Relaxed structures: R-3m KLaS2(10-14) on F-43m GaAs(110)

3 cells of KLaS2(10-14) on 5 of GaAs(110), with [3-2-1-1] along [1-11]; the film is strained by +4.2% and −3.7% in the plane and +0.2% along its normal. The learned potential PET-MAD placed the film on the substrate, for up to three pairs of terminations. DFT then relaxed up to 6 Å on each side of the interface, with the rest of the substrate held and the rest of the film rigid, and the same atoms of each slab alone.

The interface (60 As, 60 Ga, 18 K, 18 La and 36 S atoms), relaxed in r2SCAN+rVV10:
192
Lattice="-7.9899 5.6497 0 -3.9949 -11.2994 0 0 0 53.76" pbc="T T F"
As -4.003 -10.071 6.541
As -7.998 -4.421 6.541
As -4.003 -4.421 6.541
As -7.998 1.229 6.541
As -4.003 1.229 6.541
Ga -6 -8.879 7.21
Ga -9.995 -3.229 7.21
Ga -6 -3.229 7.21
Ga -2.005 -3.229 7.21
Ga -6 2.421 7.21
Ga -3.996 -11.285 8.694
Ga -7.991 -5.635 8.694
Ga -3.996 -5.635 8.694
Ga -7.991 0.015 8.694
Ga -3.996 0.015 8.694
As -9.99 -7.053 8.794
As -5.995 -7.053 8.794
As -9.99 -1.403 8.794
As -5.995 -1.403 8.794
As -2 -1.403 8.794
As -3.996 -9.912 10.76
Ga -5.992 -8.489 10.791
As -7.991 -4.263 10.76
As -3.996 -4.263 10.76
Ga -9.988 -2.839 10.791
Ga -5.992 -2.839 10.791
Ga -1.998 -2.839 10.791
As -7.991 1.387 10.76
As -3.996 1.387 10.76
Ga -5.993 2.811 10.791
As -5.992 -7.062 12.773
Ga -7.99 -5.65 12.773
Ga -3.995 -5.65 12.773
As -9.987 -1.412 12.773
As -5.992 -1.412 12.773
As -1.998 -1.412 12.773
Ga -7.99 0 12.773
Ga -3.995 0 12.773
Ga 0 0 12.773
As -5.992 4.237 12.773
As -3.995 -9.887 14.771
Ga -5.992 -8.475 14.771
As -7.99 -4.237 14.771
As -3.995 -4.237 14.771
Ga -9.987 -2.825 14.771
Ga -5.992 -2.825 14.771
Ga -1.998 -2.825 14.771
As -7.99 1.412 14.771
As -3.995 1.412 14.771
Ga -5.992 2.825 14.771
As -5.992 -7.062 16.768
Ga -7.99 -5.65 16.768
Ga -3.995 -5.65 16.768
As -9.987 -1.412 16.768
As -5.992 -1.412 16.768
As -1.998 -1.412 16.768
Ga -7.99 0 16.768
Ga -3.995 0 16.768
Ga 0 0 16.768
As -5.992 4.237 16.768
As -3.995 -9.887 18.766
Ga -5.992 -8.475 18.766
As -7.99 -4.237 18.766
As -3.995 -4.237 18.766
Ga -9.987 -2.825 18.766
Ga -5.992 -2.825 18.766
Ga -1.998 -2.825 18.766
As -7.99 1.412 18.766
As -3.995 1.412 18.766
Ga -5.992 2.825 18.766
As -5.992 -7.062 20.763
Ga -7.99 -5.65 20.763
Ga -3.995 -5.65 20.763
As -9.987 -1.412 20.763
As -5.992 -1.412 20.763
As -1.998 -1.412 20.763
Ga -7.99 0 20.763
Ga -3.995 0 20.763
Ga 0 0 20.763
As -5.992 4.237 20.763
As -3.995 -9.887 22.761
Ga -5.992 -8.475 22.761
As -7.99 -4.237 22.761
As -3.995 -4.237 22.761
Ga -9.987 -2.825 22.761
Ga -5.992 -2.825 22.761
Ga -1.998 -2.825 22.761
As -7.99 1.412 22.761
As -3.995 1.412 22.761
Ga -5.992 2.825 22.761
As -9.983 -7.058 24.748
As -5.968 -7.029 24.728
Ga -7.974 -5.642 24.74
As -9.989 -1.39 24.748
Ga -4.011 -0.05 24.701
Ga -0.02 -0.035 24.71
As -5.997 -1.458 24.789
As -2.014 -1.466 24.785
Ga -7.977 -0.004 24.777
Ga -3.985 -5.588 24.851
As -3.982 -9.821 26.645
As -4.021 1.463 26.624
Ga -6.015 -8.473 26.679
As -7.932 -4.193 26.745
Ga -9.946 -2.799 26.737
Ga -2.013 -2.861 26.843
As -8.007 1.386 26.794
Ga -6.056 2.83 26.751
Ga -5.897 -2.772 26.892
As -3.994 -4.32 27.007
Ga -8.047 -6.086 28.219
Ga -3.945 -0.3 28.224
Ga -7.982 5.304 28.166
As -6.106 -7.369 28.827
As -9.9 -1.63 28.828
Ga -8.017 -0.025 28.811
As -1.97 -1.488 28.891
As -6.047 4.072 28.885
Ga -4.05 -6.061 28.959
As -5.926 -1.417 28.982
S -8.354 1.199 30.811
S -4.421 -5.842 31.349
K -3.839 -2.875 31.42
K -7.885 -4.95 31.712
La -5.846 -8.632 31.831
La -9.715 -1.248 31.828
La -5.663 0.676 31.803
K -7.782 4.376 31.76
S -8.573 -8.037 31.939
S -11.009 -3.816 32.011
S -2.865 0.024 32.006
S -6.968 -1.971 32.148
S -5.7 -8.703 34.697
S -9.75 -1.197 34.69
S -5.76 0.664 34.65
K -4.866 -5.697 34.809
La -10.869 -3.884 34.867
La -6.863 -2.002 34.906
La -2.869 -0.081 34.884
K -8.885 1.776 34.927
K -8.862 -7.651 34.952
S -8.023 -4.65 35.048
S -3.981 -2.731 35.028
S -8.039 4.76 35.037
S -10.816 -3.946 37.78
S -6.821 -2.063 37.78
S -2.826 -0.18 37.78
K -5.958 -8.475 37.947
La -7.956 -4.71 37.947
La -3.961 -2.827 37.947
K -9.953 -0.942 37.947
K -5.958 0.942 37.947
La -7.956 4.706 37.947
S -9.09 -7.355 38.113
S -5.095 -5.472 38.113
S -9.09 2.061 38.113
S -7.872 -4.789 40.845
S -3.877 -2.905 40.845
S -7.872 4.628 40.845
La -9.008 -7.436 41.013
La -5.013 -5.553 41.013
K -11.005 -3.667 41.012
K -7.01 -1.784 41.012
K -3.015 0.099 41.012
La -9.008 1.98 41.013
S -6.146 -8.197 41.179
S -10.141 -0.664 41.179
S -6.146 1.219 41.179
S -8.95 -7.502 43.91
S -4.955 -5.619 43.91
S -8.95 1.914 43.91
La -6.101 -8.256 44.081
K -8.081 -4.525 44.065
K -4.086 -2.642 44.065
La -10.096 -0.723 44.081
La -6.101 1.16 44.081
K -8.081 4.891 44.065
S -3.229 -9.061 44.185
S -7.224 -1.528 44.185
S -3.229 0.355 44.185
S -6.01 -8.397 46.934
S -10.005 -0.864 46.934
S -6.01 1.019 46.934
La -11.12 -3.57 46.969
La -7.125 -1.686 46.969
La -3.13 0.197 46.969
K -9.165 -7.233 47.171
K -5.17 -5.35 47.171
S -8.345 -4.207 47.231
S -4.35 -2.324 47.231
S -0.355 -0.441 47.231
K -9.165 2.183 47.171

The strained slab of R-3m KLaS2(10-14) alone (18 K, 18 La and 36 S atoms), relaxed in r2SCAN+rVV10:
72
Lattice="-7.9899 5.6497 0 -3.9949 -11.2994 0 0 0 28.8" pbc="T T F"
S -8.609 -7.918 6.644
S -4.615 -6.034 6.643
S -8.61 1.497 6.643
K -7.791 -4.886 6.675
K -3.792 -3.003 6.672
K -7.784 4.529 6.676
La -5.834 -8.566 6.894
S -10.953 -3.724 6.918
S -6.959 -1.839 6.918
La -9.83 -1.033 6.895
S -2.963 0.044 6.919
La -5.835 0.85 6.894
S -5.727 -8.737 9.677
S -9.722 -1.204 9.677
S -5.727 0.679 9.677
K -8.871 -7.614 9.818
K -4.878 -5.729 9.816
La -10.851 -3.883 9.786
La -6.856 -2 9.786
La -2.86 -0.117 9.786
K -8.874 1.804 9.816
S -8.013 -4.628 9.96
S -4.018 -2.745 9.961
S -8.012 4.788 9.961
S -10.81 -3.94 12.697
S -6.816 -2.056 12.697
S -2.821 -0.173 12.697
K -5.953 -8.468 12.863
La -7.951 -4.704 12.864
La -3.956 -2.82 12.864
K -9.948 -0.935 12.863
K -5.953 0.948 12.863
La -7.951 4.713 12.864
S -9.085 -7.348 13.03
S -5.09 -5.465 13.03
S -9.085 2.068 13.03
S -7.867 -4.782 15.762
S -3.872 -2.899 15.762
S -7.867 4.634 15.762
La -9.003 -7.429 15.929
La -5.008 -5.546 15.929
K -11 -3.66 15.929
K -7.005 -1.777 15.929
K -3.01 0.106 15.929
La -9.003 1.987 15.929
S -6.141 -8.191 16.096
S -10.136 -0.658 16.096
S -6.141 1.226 16.096
S -8.945 -7.495 18.827
S -4.95 -5.612 18.827
S -8.945 1.921 18.827
La -6.096 -8.249 18.998
K -8.076 -4.519 18.982
K -4.081 -2.635 18.982
La -10.091 -0.716 18.998
La -6.096 1.167 18.998
K -8.076 4.897 18.982
S -3.224 -9.054 19.102
S -7.219 -1.521 19.102
S -3.224 0.362 19.102
S -6.005 -8.39 21.851
La -11.115 -3.563 21.886
La -7.12 -1.679 21.886
S -10 -0.858 21.851
La -3.125 0.204 21.886
S -6.005 1.026 21.851
K -9.16 -7.226 22.088
K -5.165 -5.343 22.088
S -8.34 -4.201 22.147
S -4.345 -2.317 22.147
S -0.35 -0.434 22.147
K -9.16 2.19 22.088
